Relaxed structures from a DFT study of the reaction O-H* + SiH(NMe2)3 → O-SiH(NMe2)2* + HNMe2 (first ligand exchange) on hydroxylated monoclinic ZrO2(-111), with 4.5 bridging OH per nm²

They can include metastable forms and reference structures, such as a clean host or a free molecule. Learned potentials proposed many of the starting structures, and made any amorphous part.

A slab (C4H24N2O78SiZr36), relaxed in r2SCAN+rVV10 with the first 45 atoms held:
145
Lattice="11.9703 0 0 -4.9808 11.1149 0 0 0 27.5" pbc="T T F"
H 0.136 2.003 6.001
H 6.455 5.707 6.001
H 0.808 9.414 6
H 7.439 2.711 6.131
H 1.79 6.416 6.131
H -3.862 10.115 6.135
O -0.314 2.757 6.399
O 6.005 6.461 6.4
O 0.357 10.167 6.4
O 7.946 3.331 6.665
O 2.297 7.037 6.664
O -3.355 10.739 6.665
O 10.665 0.424 7.316
O 5.014 4.129 7.315
O -0.636 7.834 7.316
O 4.149 0.677 7.63
O 8.146 0.699 7.563
Zr 9.684 2.355 7.648
O -1.501 4.382 7.631
O 2.496 4.404 7.561
Zr 4.033 6.059 7.648
O -3.155 8.109 7.562
O 4.819 8.087 7.63
Zr -1.617 9.764 7.647
Zr 3.741 2.632 8.046
Zr -1.91 6.337 8.046
Zr 4.411 10.042 8.046
Zr 6.226 0.108 8.101
Zr 0.575 3.813 8.1
Zr 6.894 7.518 8.101
O 1.751 2.014 8.175
O 8.07 5.719 8.178
O 2.42 9.424 8.178
Zr 0.501 0.4 8.405
Zr 6.821 4.106 8.405
Zr 1.17 7.811 8.405
O 5.89 2.14 8.743
O 0.24 5.845 8.743
O 6.559 9.55 8.743
O -0.659 2.231 9.026
O 5.661 5.936 9.027
O 0.01 9.641 9.027
O 8.57 3.07 9.241
O 2.919 6.775 9.241
O -2.731 10.48 9.241
O 3.794 2.996 9.996
O -1.843 6.735 9.988
O 4.457 10.424 9.986
O 6.685 0.198 10.312
O 1.04 3.892 10.327
O 7.345 7.601 10.312
O 0.249 0.324 10.542
O 6.561 4.015 10.549
O 0.915 7.722 10.542
Zr 5.563 2.023 10.848
Zr -0.094 5.739 10.858
Zr 6.214 9.455 10.869
O 4.243 0.46 11.031
O -1.401 4.181 11.01
O 4.916 7.872 11.048
Zr 0.405 9.744 11.123
Zr -0.278 2.337 11.167
Zr 8.621 3.564 11.248
Zr 6.043 6.042 11.169
Zr 2.975 7.245 11.257
Zr -2.687 10.948 11.279
O 9.739 1.751 11.395
O 4.081 5.414 11.4
O -1.539 9.14 11.439
Zr 8.455 0.167 11.602
Zr 2.776 3.849 11.599
Zr -2.879 7.583 11.573
O 1.784 1.847 11.917
O 8.116 5.597 11.86
O 2.462 9.278 11.872
O 7.31 1.993 12.117
O 1.646 5.69 12.119
O -4.003 9.401 12.077
O 5.226 10.385 12.44
O 4.54 2.865 12.462
O -1.103 6.612 12.464
O 0.483 10.284 13.141
O -0.226 2.825 13.185
O 6.076 6.424 13.191
O 8.992 3.686 13.379
O 3.336 7.334 13.397
O -2.369 11.012 13.481
O 8.095 0.049 13.719
O 2.441 3.736 13.713
O -3.175 7.485 13.688
Zr 1.508 1.76 14.048
Zr 7.843 5.473 13.997
Zr 2.228 9.17 14.001
O 0.908 7.63 14.241
Zr 7.787 2.104 14.316
O 6.587 3.862 14.265
Zr 2.1 5.787 14.321
Zr 4.594 3.247 14.403
Zr -1.074 7.04 14.405
Zr -3.633 9.429 14.402
O 0.276 0.163 14.453
O 6.341 8.808 14.46
Zr 5.229 10.679 14.474
Zr -0.567 10.959 14.664
O 9.839 1.574 14.761
Zr -1.349 3.592 14.761
O 4.173 5.189 14.828
Zr 4.969 7.232 14.788
O 5.862 1.486 14.87
O 0.165 5.264 14.853
O -1.525 9.072 15.004
O 3.323 1.679 15.135
O -2.322 5.506 15.1
O 3.942 9.143 15.111
O 0.428 2.711 15.726
O 6.771 6.237 15.711
O 1.094 9.981 15.737
O 8.675 3.178 16.031
O 2.933 6.819 16.032
H 0.933 3.396 16.175
H 1.614 10.644 16.204
H 7.316 6.763 16.307
H 8.218 3.932 16.424
H 2.461 7.571 16.407
O -3.955 9.24 16.448
H 5.65 8.067 16.947
N 5.64 10.599 16.984
H 0.338 0.756 17.065
H 10.76 1.559 17.315
Si 6.641 9.151 17.269
H 8.714 0.294 17.361
H 3.795 9.628 17.375
C 11.333 0.657 17.53
C 4.328 10.535 17.657
H 11.45 0.562 18.618
H 4.441 10.572 18.747
H -3.045 9.645 18.783
N 6.994 8.86 18.912
H 5.157 7.926 19.294
C -3.738 9.278 19.539
C 6.033 8.294 19.833
H -3.263 8.436 20.058
H -3.905 10.073 20.279
H 6.469 7.447 20.379
H 5.692 9.026 20.578

A slab (C4H24N2O78SiZr36), relaxed in r2SCAN+rVV10 with the first 45 atoms held:
145
Lattice="11.9703 0 0 -4.9808 11.1149 0 0 0 27.5" pbc="T T F"
H 0.136 2.003 6.001
H 6.455 5.707 6.001
H 0.808 9.414 6
H 7.439 2.71 6.131
H 1.79 6.416 6.131
H -3.862 10.115 6.135
O -0.314 2.757 6.399
O 6.005 6.461 6.4
O 0.357 10.167 6.4
O 7.946 3.331 6.665
O 2.297 7.037 6.664
O -3.355 10.739 6.665
O 10.665 0.424 7.316
O 5.014 4.129 7.315
O -0.636 7.834 7.316
O 4.15 0.677 7.63
O 8.146 0.699 7.563
Zr 9.684 2.355 7.648
O -1.501 4.382 7.631
O 2.496 4.404 7.561
Zr 4.033 6.059 7.648
O -3.154 8.109 7.562
O 4.819 8.087 7.63
Zr -1.617 9.764 7.648
Zr 3.741 2.632 8.046
Zr -1.91 6.337 8.046
Zr 4.411 10.042 8.046
Zr 6.226 0.108 8.101
Zr 0.575 3.813 8.1
Zr 6.894 7.518 8.101
O 1.75 2.014 8.175
O 8.07 5.719 8.178
O 2.42 9.424 8.178
Zr 0.501 0.4 8.405
Zr 6.821 4.106 8.405
Zr 1.17 7.811 8.405
O 5.89 2.14 8.743
O 0.24 5.845 8.743
O 6.559 9.55 8.743
O -0.659 2.231 9.026
O 5.661 5.936 9.027
O 0.01 9.641 9.027
O 8.57 3.07 9.241
O 2.919 6.775 9.241
O -2.731 10.48 9.24
O 3.789 2.992 9.997
O -1.847 6.72 9.987
O 4.46 10.421 9.982
O 6.676 0.202 10.315
O 1.04 3.89 10.328
O 7.349 7.593 10.306
O 0.249 0.322 10.541
O 6.561 4.016 10.544
O 0.911 7.721 10.546
Zr 5.558 2.03 10.848
Zr 6.227 9.438 10.838
Zr -0.087 5.735 10.854
O -1.399 4.175 11.023
O 4.921 7.874 11.044
O 4.242 0.462 11.054
Zr -0.28 2.336 11.17
Zr 6.039 6.035 11.169
Zr 0.395 9.746 11.161
Zr 8.619 3.563 11.259
Zr 2.97 7.248 11.256
Zr -2.686 10.952 11.282
O 9.734 1.744 11.398
O 4.081 5.418 11.396
O -1.552 9.14 11.439
Zr 8.427 0.175 11.576
Zr 2.774 3.852 11.604
Zr -2.877 7.568 11.569
O 1.778 1.848 11.921
O 8.105 5.582 11.881
O 2.466 9.28 11.86
O 7.301 2.002 12.119
O 1.652 5.69 12.122
O -4.008 9.398 12.072
O -1.101 6.607 12.446
O 5.242 10.383 12.409
O 4.556 2.895 12.456
O -0.233 2.791 13.2
O 6.067 6.432 13.19
O 0.484 10.251 13.178
O 8.988 3.667 13.399
O 3.337 7.35 13.393
O -2.403 11.034 13.507
O 8.104 0.044 13.674
O 2.43 3.73 13.709
O -3.196 7.455 13.666
Zr 7.828 5.487 14.032
Zr 2.218 9.171 14
Zr 1.501 1.767 14.063
Zr 7.8 2.091 14.335
O 6.599 3.874 14.338
Zr 2.097 5.773 14.34
O 0.93 7.591 14.272
Zr 4.604 3.251 14.398
Zr -1.062 7.003 14.386
Zr -3.614 9.409 14.357
Zr 5.241 10.65 14.364
O 6.362 8.824 14.524
O 0.281 0.138 14.579
O 9.831 1.515 14.804
Zr -1.35 3.585 14.783
O 0.157 5.2 14.792
O 4.175 5.193 14.807
Zr 4.956 7.238 14.773
O -1.467 9.025 14.807
Zr -0.586 10.97 14.774
O 5.874 1.481 14.888
O 3.339 1.713 15.096
O -2.334 5.505 15.114
O 3.966 9.189 15.149
O 1.152 9.96 15.721
O 0.337 2.615 15.785
O 6.745 6.379 15.752
O 8.708 3.165 16.045
O 2.991 6.84 16.024
H 7.27 7.075 16.179
H 1.681 10.583 16.229
H 0.022 1.833 16.253
H 8.265 3.926 16.438
H 2.54 7.603 16.403
O -3.561 9.021 16.393
H 1.639 0.452 16.957
H -1.174 7.989 17.116
N -1.454 10.632 17.18
Si -2.248 9.004 17.322
H 2.934 1.534 17.479
C 2.524 0.531 17.588
H 5.195 0.562 17.967
H 0.366 9.907 17.984
C -0.324 10.736 18.127
H 2.223 0.375 18.631
H 7.295 9.454 18.638
N -2.745 8.71 18.936
H -0.686 10.727 19.163
C -4.057 9.056 19.442
H -0.939 7.801 19.482
C -1.885 8.108 19.93
H 7.408 8.172 19.853
H -4.001 9.805 20.245
H -2.355 7.217 20.368
H -1.66 8.8 20.754

A slab (C4H24N2O78SiZr36), relaxed in r2SCAN+rVV10 with the first 45 atoms held:
145
Lattice="11.9703 0 0 -4.9808 11.1149 0 0 0 27.5" pbc="T T F"
H 0.136 2.003 6.001
H 6.455 5.707 6.001
H 0.808 9.414 6
H 7.439 2.711 6.131
H 1.79 6.416 6.131
H -3.862 10.115 6.135
O -0.314 2.757 6.399
O 6.005 6.461 6.4
O 0.357 10.167 6.4
O 7.946 3.331 6.665
O 2.297 7.037 6.664
O -3.355 10.739 6.665
O 10.665 0.424 7.316
O 5.014 4.129 7.315
O -0.636 7.834 7.316
O 4.149 0.677 7.63
O 8.146 0.699 7.563
Zr 9.684 2.355 7.648
O -1.501 4.382 7.631
O 2.496 4.404 7.561
Zr 4.033 6.059 7.648
O -3.155 8.109 7.562
O 4.819 8.087 7.63
Zr -1.617 9.764 7.647
Zr 3.741 2.632 8.046
Zr -1.91 6.337 8.046
Zr 4.411 10.042 8.046
Zr 6.226 0.108 8.101
Zr 0.575 3.813 8.1
Zr 6.894 7.518 8.101
O 1.751 2.014 8.175
O 8.07 5.719 8.178
O 2.42 9.424 8.178
Zr 0.501 0.4 8.405
Zr 6.821 4.106 8.405
Zr 1.17 7.811 8.405
O 5.89 2.14 8.743
O 0.24 5.845 8.743
O 6.559 9.55 8.743
O -0.659 2.231 9.026
O 5.661 5.936 9.027
O 0.01 9.641 9.027
O 8.57 3.07 9.241
O 2.919 6.775 9.241
O -2.731 10.48 9.241
O 3.812 3.03 9.984
O -1.856 6.727 9.974
O 4.453 10.406 10.012
O 6.694 0.189 10.332
O 1.032 3.893 10.304
O 7.339 7.616 10.307
O 6.563 4.001 10.543
O 0.913 7.733 10.539
O 0.242 0.316 10.551
Zr -0.087 5.738 10.838
Zr 5.565 2.023 10.857
Zr 6.208 9.448 10.868
O 4.243 0.477 11.001
O -1.399 4.166 11.029
Zr 6.053 6.022 11.106
O 4.912 7.87 11.053
Zr -0.276 2.331 11.167
Zr 8.634 3.529 11.249
Zr 0.391 9.749 11.152
Zr 2.956 7.275 11.315
Zr -2.681 10.985 11.266
O 9.738 1.702 11.416
O -1.573 9.161 11.404
O 4.113 5.444 11.454
Zr 8.433 0.108 11.649
Zr 2.781 3.879 11.564
Zr -2.88 7.59 11.559
O 8.123 5.571 11.829
O 1.797 1.897 11.882
O 2.406 9.278 11.943
O 7.312 1.958 12.145
O 1.652 5.707 12.065
O -4.014 9.416 12.119
O 4.548 2.897 12.446
O -1.112 6.668 12.395
O 5.206 10.276 12.515
O 6.16 6.518 13.127
O -0.226 2.75 13.181
O 0.377 10.257 13.18
O 9.007 3.672 13.377
O -2.374 11.093 13.407
O 3.324 7.339 13.521
O 2.497 3.784 13.673
O -3.235 7.452 13.66
O 8.121 0.002 13.811
Zr 1.525 1.805 14.037
Zr 7.919 5.456 13.98
O 6.571 3.928 14.187
Zr 1.953 9.289 14.184
Zr 7.737 2.108 14.325
Zr -1.09 6.965 14.344
Zr -3.527 9.517 14.302
O 0.242 0.201 14.38
Zr 4.592 3.305 14.389
Zr 2.031 5.721 14.395
O 0.042 5.134 14.457
O 0.92 7.535 14.467
Zr 5.275 10.736 14.498
Zr 5.109 7.167 14.62
O -1.525 8.937 14.749
O 5.814 1.593 14.824
O 9.844 1.568 14.789
Zr -1.332 3.572 14.752
O 6.438 8.895 14.827
Zr -0.668 10.965 14.861
O 4.186 5.344 15.028
O 3.318 1.811 15.132
O -2.332 5.503 15.152
O 3.814 8.982 15.45
O 6.809 6.222 15.706
O 0.956 10.097 15.679
O 0.43 2.72 15.754
O 8.585 3.203 15.999
H 0.954 3.457 16.137
O -2.636 10.558 16.05
H 7.324 6.853 16.218
H 1.911 0.215 16.432
H 8.132 3.962 16.383
O 1.853 5.199 16.372
H 2.712 5.118 16.797
H 8.128 0.453 17.009
Si 4.302 9.011 17.022
N 5.039 10.61 17.045
H 5.353 7.96 17.134
H 9.486 1.515 17.353
H 7.03 9.986 17.381
C 9.082 0.523 17.541
H -0.237 0.621 17.477
C 6.337 10.755 17.724
H 1.775 10.124 17.872
N 3.185 8.589 18.217
H 1.087 8.578 18.308
C 1.923 9.257 18.508
H 8.888 0.393 18.613
H 2.461 6.67 18.694
H 4.23 6.815 18.691
H 6.233 10.683 18.814
C 3.301 7.329 18.942
H 1.884 9.555 19.562
H 3.293 7.507 20.023
